Relaxed structures: Cmcm Pd3S(001) on Imma MgB7(011)

6 cells of Pd3S(001) on 3 of MgB7(011), with [100] along [1-11]; the film is strained by +1.3% and −1.8% in the plane and +0.2% along its normal. The learned potential PET-MAD placed the film on the substrate, for up to three pairs of terminations. DFT then relaxed up to 6 Å on each side of the interface, with the rest of the substrate held and the rest of the film rigid, and the same atoms of each slab alone.

The strained slab of Cmcm Pd3S(001) alone (72 Pd and 24 S atoms), relaxed in r2SCAN+rVV10:
96
Lattice="-2.9772 6.5951 0 -14.8862 -6.5951 0 0 0 24" pbc="T T F"
S -11.612 -2.526 6.47
S -15.581 -0.328 6.47
S -6.65 -0.328 6.47
S -10.619 1.87 6.47
S -1.688 1.871 6.47
S -5.657 4.069 6.47
Pd -14.863 -6.389 6.793
Pd -12.718 -4.55 6.804
Pd -9.901 -4.191 6.79
Pd -16.687 -2.352 6.804
Pd -7.755 -2.352 6.804
Pd -13.871 -1.992 6.793
Pd -4.939 -1.992 6.792
Pd -11.725 -0.154 6.806
Pd -2.793 -0.153 6.806
Pd -8.909 0.206 6.792
Pd -6.764 2.045 6.804
Pd -3.947 2.404 6.79
Pd -15.105 -4.075 8.196
Pd -10.142 -1.878 8.196
Pd -14.112 0.322 8.196
Pd -5.181 0.322 8.197
Pd -9.15 2.52 8.197
Pd -4.188 4.717 8.197
Pd -13.455 -5.769 9.726
Pd -11.309 -3.928 9.725
Pd -8.492 -3.57 9.726
Pd -15.279 -1.729 9.724
Pd -6.347 -1.729 9.724
Pd -12.462 -1.372 9.725
Pd -3.53 -1.372 9.725
Pd -10.317 0.469 9.724
Pd -1.385 0.469 9.724
Pd -7.5 0.827 9.726
Pd -5.355 2.667 9.725
Pd -2.538 3.025 9.726
S -13.607 -3.412 9.806
S -8.644 -1.214 9.806
S -12.614 0.985 9.806
S -3.682 0.985 9.806
S -7.652 3.183 9.806
S -2.69 5.382 9.806
Pd -15.162 -4.1 11.348
Pd -10.2 -1.902 11.348
Pd -14.169 0.296 11.348
Pd -5.237 0.296 11.348
Pd -9.207 2.495 11.348
Pd -4.245 4.693 11.348
Pd -12.863 -4.616 12.917
Pd -10.044 -4.257 12.921
S -11.744 -2.588 12.916
Pd -7.901 -2.418 12.917
Pd -14.014 -2.059 12.921
Pd -5.082 -2.059 12.921
S -15.714 -0.39 12.916
S -6.782 -0.39 12.916
Pd -11.871 -0.219 12.917
Pd -2.939 -0.219 12.917
Pd -9.052 0.139 12.921
Pd -0.12 0.139 12.921
S -10.752 1.809 12.916
S -1.82 1.809 12.916
Pd -6.909 1.979 12.917
Pd -4.09 2.338 12.921
S -5.79 4.007 12.916
Pd -1.947 4.178 12.917
Pd -15.168 -4.101 14.496
Pd -10.206 -1.903 14.496
Pd -14.176 0.296 14.496
Pd -5.244 0.295 14.496
Pd -9.214 2.494 14.496
Pd -4.252 4.692 14.496
Pd -13.555 -5.81 16.016
Pd -11.408 -3.971 16.009
Pd -8.593 -3.612 16.016
Pd -15.377 -1.773 16.009
Pd -6.446 -1.773 16.009
Pd -12.562 -1.414 16.016
Pd -3.631 -1.413 16.016
Pd -10.415 0.426 16.009
Pd -1.484 0.426 16.009
Pd -7.601 0.785 16.016
Pd -5.453 2.624 16.009
Pd -2.638 2.983 16.016
S -13.642 -3.431 16.154
S -8.68 -1.233 16.154
S -12.649 0.965 16.154
S -3.718 0.965 16.154
S -7.687 3.164 16.154
S -2.725 5.362 16.154
Pd -15.287 -4.15 17.482
Pd -10.325 -1.951 17.482
Pd -14.295 0.247 17.482
Pd -5.363 0.247 17.482
Pd -9.333 2.445 17.482
Pd -4.37 4.644 17.482
